Relaxed structures from a DFT study of CH3C(CH2)(CH3)NH2 adsorbed on Cu(111)

They can include metastable forms and reference structures, such as a clean host or a free molecule. Learned potentials proposed many of the starting structures, and made any amorphous part.

A slab (C4Cu64H10N), relaxed in rev-vdW-DF2 with the first 32 atoms held:
79
Lattice="10.2041 0 0 -5.102 8.837 0 0 0 25" pbc="T T F"
Cu 1.276 0.736 6
Cu 3.826 0.736 6
Cu 6.378 0.736 6
Cu 8.929 0.736 6
Cu 0 2.946 6
Cu 2.551 2.946 6
Cu 5.102 2.946 6
Cu 7.653 2.946 6
Cu -1.276 5.155 6
Cu 1.275 5.155 6
Cu 3.826 5.155 6
Cu 6.378 5.155 6
Cu -2.551 7.364 6
Cu 0 7.364 6
Cu 2.551 7.364 6
Cu 5.102 7.364 6
Cu 0 0 8.083
Cu 2.551 0 8.083
Cu 5.102 0 8.083
Cu 7.653 0 8.083
Cu -1.276 2.209 8.083
Cu 1.275 2.209 8.083
Cu 3.826 2.209 8.083
Cu 6.378 2.209 8.083
Cu -2.551 4.418 8.083
Cu 0 4.418 8.083
Cu 2.551 4.418 8.083
Cu 5.102 4.418 8.083
Cu -3.827 6.628 8.083
Cu -1.276 6.628 8.083
Cu 1.276 6.628 8.083
Cu 3.826 6.628 8.083
Cu -0.033 1.491 10.145
Cu 2.525 1.496 10.145
Cu 5.071 1.493 10.141
Cu 7.619 1.49 10.136
Cu -1.306 3.704 10.138
Cu 1.248 3.706 10.145
Cu -0.027 5.915 10.139
Cu -3.858 8.116 10.14
Cu -1.305 8.116 10.139
Cu 1.245 8.116 10.147
Cu 3.794 8.113 10.139
Cu 3.792 3.72 10.159
Cu 6.344 3.726 10.171
Cu -2.611 5.901 10.181
Cu 2.545 5.899 10.171
Cu 5.065 5.886 10.218
Cu 1.24 0.77 12.206
Cu 3.79 0.758 12.209
Cu 6.341 0.761 12.212
Cu 8.888 0.768 12.205
Cu 5.06 2.942 12.164
Cu 7.635 2.949 12.174
Cu -0.038 2.968 12.211
Cu 2.496 2.955 12.187
Cu -1.288 5.179 12.187
Cu 1.22 5.179 12.196
Cu -2.573 7.414 12.189
Cu -0.037 7.391 12.21
Cu 2.508 7.403 12.195
Cu 5.063 7.427 12.17
Cu 3.758 5.172 12.391
Cu 6.364 5.192 12.363
H 5.007 7.426 14.324
C 3.779 4.891 14.393
N 6.263 5 14.441
H 3.66 3.808 14.577
H 6.408 3.99 14.569
H 2.874 5.372 14.795
H -3.129 5.454 14.878
C 5.004 5.402 15.16
C 5.006 6.919 15.309
H 4.105 7.251 15.844
H 5.893 7.271 15.863
H 5.071 3.666 16.489
C 5.029 4.764 16.564
H 4.119 5.029 17.121
H 5.899 5.109 17.146

A slab (C4Cu64H10N), relaxed in rev-vdW-DF2 with the first 32 atoms held:
79
Lattice="10.2041 0 0 -5.102 8.837 0 0 0 25" pbc="T T F"
Cu 1.276 0.736 6
Cu 3.826 0.736 6
Cu 6.378 0.736 6
Cu 8.929 0.736 6
Cu 0 2.946 6
Cu 2.551 2.946 6
Cu 5.102 2.946 6
Cu 7.653 2.946 6
Cu -1.276 5.155 6
Cu 1.275 5.155 6
Cu 3.826 5.155 6
Cu 6.378 5.155 6
Cu -2.551 7.364 6
Cu 0 7.364 6
Cu 2.551 7.364 6
Cu 5.102 7.364 6
Cu 0 0 8.083
Cu 2.551 0 8.083
Cu 5.102 0 8.083
Cu 7.653 0 8.083
Cu -1.276 2.209 8.083
Cu 1.275 2.209 8.083
Cu 3.826 2.209 8.083
Cu 6.378 2.209 8.083
Cu -2.551 4.418 8.083
Cu 0 4.418 8.083
Cu 2.551 4.418 8.083
Cu 5.102 4.418 8.083
Cu -3.827 6.628 8.083
Cu -1.276 6.628 8.083
Cu 1.276 6.628 8.083
Cu 3.826 6.628 8.083
Cu -0.029 1.489 10.141
Cu 7.621 1.493 10.138
Cu -1.309 3.704 10.147
Cu 1.241 3.697 10.135
Cu 3.799 3.698 10.14
Cu 6.354 3.702 10.138
Cu -0.036 5.91 10.14
Cu 2.521 5.907 10.146
Cu 5.078 5.909 10.147
Cu 1.242 8.119 10.14
Cu 3.802 8.121 10.144
Cu 2.539 1.477 10.17
Cu 5.05 1.476 10.179
Cu -2.582 5.934 10.174
Cu -3.84 8.107 10.16
Cu -1.332 8.129 10.215
Cu 1.216 0.765 12.167
Cu 6.373 0.758 12.187
Cu 8.893 0.759 12.208
Cu -0.034 2.964 12.211
Cu 2.509 2.995 12.175
Cu 5.079 2.989 12.189
Cu 7.621 2.965 12.211
Cu -1.302 5.16 12.198
Cu 1.245 5.168 12.205
Cu 3.789 5.174 12.214
Cu 6.334 5.157 12.198
Cu -0.006 7.362 12.169
Cu 2.526 7.383 12.204
Cu 5.046 7.373 12.189
Cu 3.818 0.772 12.353
Cu -2.606 7.362 12.389
H -0.03 7.334 14.325
N 3.614 0.805 14.43
C -2.839 7.559 14.389
H 2.822 1.448 14.563
H -3.832 8.004 14.575
H -2.883 6.533 14.79
H 4.424 1.274 14.855
C -1.778 8.357 15.156
C -0.469 7.593 15.309
H -0.638 6.649 15.847
H 0.282 8.182 15.861
H 1.859 0.462 16.479
C -2.317 8.708 16.558
H 3.523 0.451 17.137
H -2.549 7.792 17.119

A slab (C4Cu64H10N), relaxed in rev-vdW-DF2 with the first 32 atoms held:
79
Lattice="10.2041 0 0 -5.102 8.837 0 0 0 25" pbc="T T F"
Cu 1.276 0.736 6
Cu 3.826 0.736 6
Cu 6.378 0.736 6
Cu 8.929 0.736 6
Cu 0 2.946 6
Cu 2.551 2.946 6
Cu 5.102 2.946 6
Cu 7.653 2.946 6
Cu -1.276 5.155 6
Cu 1.275 5.155 6
Cu 3.826 5.155 6
Cu 6.378 5.155 6
Cu -2.551 7.364 6
Cu 0 7.364 6
Cu 2.551 7.364 6
Cu 5.102 7.364 6
Cu 0 0 8.083
Cu 2.551 0 8.083
Cu 5.102 0 8.083
Cu 7.653 0 8.083
Cu -1.276 2.209 8.083
Cu 1.275 2.209 8.083
Cu 3.826 2.209 8.083
Cu 6.378 2.209 8.083
Cu -2.551 4.418 8.083
Cu 0 4.418 8.083
Cu 2.551 4.418 8.083
Cu 5.102 4.418 8.083
Cu -3.827 6.628 8.083
Cu -1.276 6.628 8.083
Cu 1.276 6.628 8.083
Cu 3.826 6.628 8.083
Cu -0.028 1.489 10.14
Cu 5.069 1.494 10.14
Cu 7.624 1.491 10.146
Cu -1.306 3.704 10.135
Cu 6.343 3.704 10.14
Cu -2.587 5.91 10.147
Cu -0.029 5.908 10.141
Cu -3.855 8.111 10.138
Cu -1.309 8.118 10.138
Cu 1.245 8.112 10.144
Cu 3.799 8.113 10.147
Cu 2.522 1.517 10.178
Cu 1.266 3.691 10.17
Cu 3.773 3.717 10.215
Cu 2.538 5.901 10.159
Cu 5.049 5.897 10.174
Cu 1.226 0.735 12.188
Cu 3.805 0.73 12.187
Cu 6.348 0.75 12.205
Cu 8.893 0.76 12.214
Cu -0.064 2.958 12.175
Cu 5.1 2.952 12.17
Cu 7.626 2.967 12.205
Cu -1.309 5.176 12.211
Cu 1.221 5.192 12.168
Cu 6.359 5.176 12.198
Cu -2.584 7.383 12.211
Cu -0.039 7.385 12.207
Cu 2.514 7.41 12.188
Cu 5.078 7.401 12.199
Cu 2.517 2.935 12.353
Cu 3.797 5.206 12.388
H 5.117 3.027 14.331
N 2.387 3.089 14.43
C 3.48 5.319 14.384
H 1.428 3.434 14.566
H 2.583 5.94 14.561
H 4.331 5.889 14.789
H 2.407 2.152 14.853
C 3.339 4.002 15.155
C 4.668 3.273 15.313
H 5.389 3.907 15.849
H 4.549 2.329 15.869
H 1.773 4.776 16.471
C 2.757 4.288 16.554
H 2.638 3.36 17.137
H 3.421 4.961 17.114

A slab (C4Cu64H10N), relaxed in rev-vdW-DF2 with the first 32 atoms held:
79
Lattice="10.2041 0 0 -5.102 8.837 0 0 0 25" pbc="T T F"
Cu 1.276 0.736 6
Cu 3.826 0.736 6
Cu 6.378 0.736 6
Cu 8.929 0.736 6
Cu 0 2.946 6
Cu 2.551 2.946 6
Cu 5.102 2.946 6
Cu 7.653 2.946 6
Cu -1.276 5.155 6
Cu 1.275 5.155 6
Cu 3.826 5.155 6
Cu 6.378 5.155 6
Cu -2.551 7.364 6
Cu 0 7.364 6
Cu 2.551 7.364 6
Cu 5.102 7.364 6
Cu 0 0 8.083
Cu 2.551 0 8.083
Cu 5.102 0 8.083
Cu 7.653 0 8.083
Cu -1.276 2.209 8.083
Cu 1.275 2.209 8.083
Cu 3.826 2.209 8.083
Cu 6.378 2.209 8.083
Cu -2.551 4.418 8.083
Cu 0 4.418 8.083
Cu 2.551 4.418 8.083
Cu 5.102 4.418 8.083
Cu -3.827 6.628 8.083
Cu -1.276 6.628 8.083
Cu 1.276 6.628 8.083
Cu 3.826 6.628 8.083
Cu -0.029 1.489 10.141
Cu 7.622 1.493 10.138
Cu -1.309 3.704 10.147
Cu 1.241 3.697 10.135
Cu 3.799 3.698 10.14
Cu 6.354 3.701 10.138
Cu -0.035 5.91 10.14
Cu 2.521 5.907 10.146
Cu 5.078 5.909 10.147
Cu 1.242 8.118 10.14
Cu 3.802 8.121 10.144
Cu 2.539 1.476 10.17
Cu 5.049 1.476 10.179
Cu -2.582 5.934 10.174
Cu -3.839 8.106 10.161
Cu -1.332 8.129 10.215
Cu 1.216 0.764 12.166
Cu 6.373 0.758 12.187
Cu 8.893 0.759 12.208
Cu -0.034 2.964 12.211
Cu 2.509 2.994 12.175
Cu 5.079 2.989 12.19
Cu 7.621 2.964 12.211
Cu -1.301 5.159 12.198
Cu 1.245 5.167 12.204
Cu 3.79 5.174 12.214
Cu 6.334 5.156 12.198
Cu -0.005 7.362 12.169
Cu 2.527 7.382 12.204
Cu 5.048 7.373 12.189
Cu 3.818 0.772 12.354
Cu -2.602 7.359 12.389
H 0.001 7.359 14.321
N 3.602 0.802 14.431
C -2.814 7.531 14.393
H 2.793 1.425 14.559
H -3.816 7.953 14.587
H -2.836 6.503 14.79
H 4.397 1.29 14.861
C -1.765 8.348 15.156
C -0.441 7.608 15.305
H -0.591 6.661 15.843
H 0.3 8.211 15.855
H 1.857 0.421 16.484
C -2.307 8.687 16.56
H 3.522 0.443 17.138
H -2.519 7.765 17.121
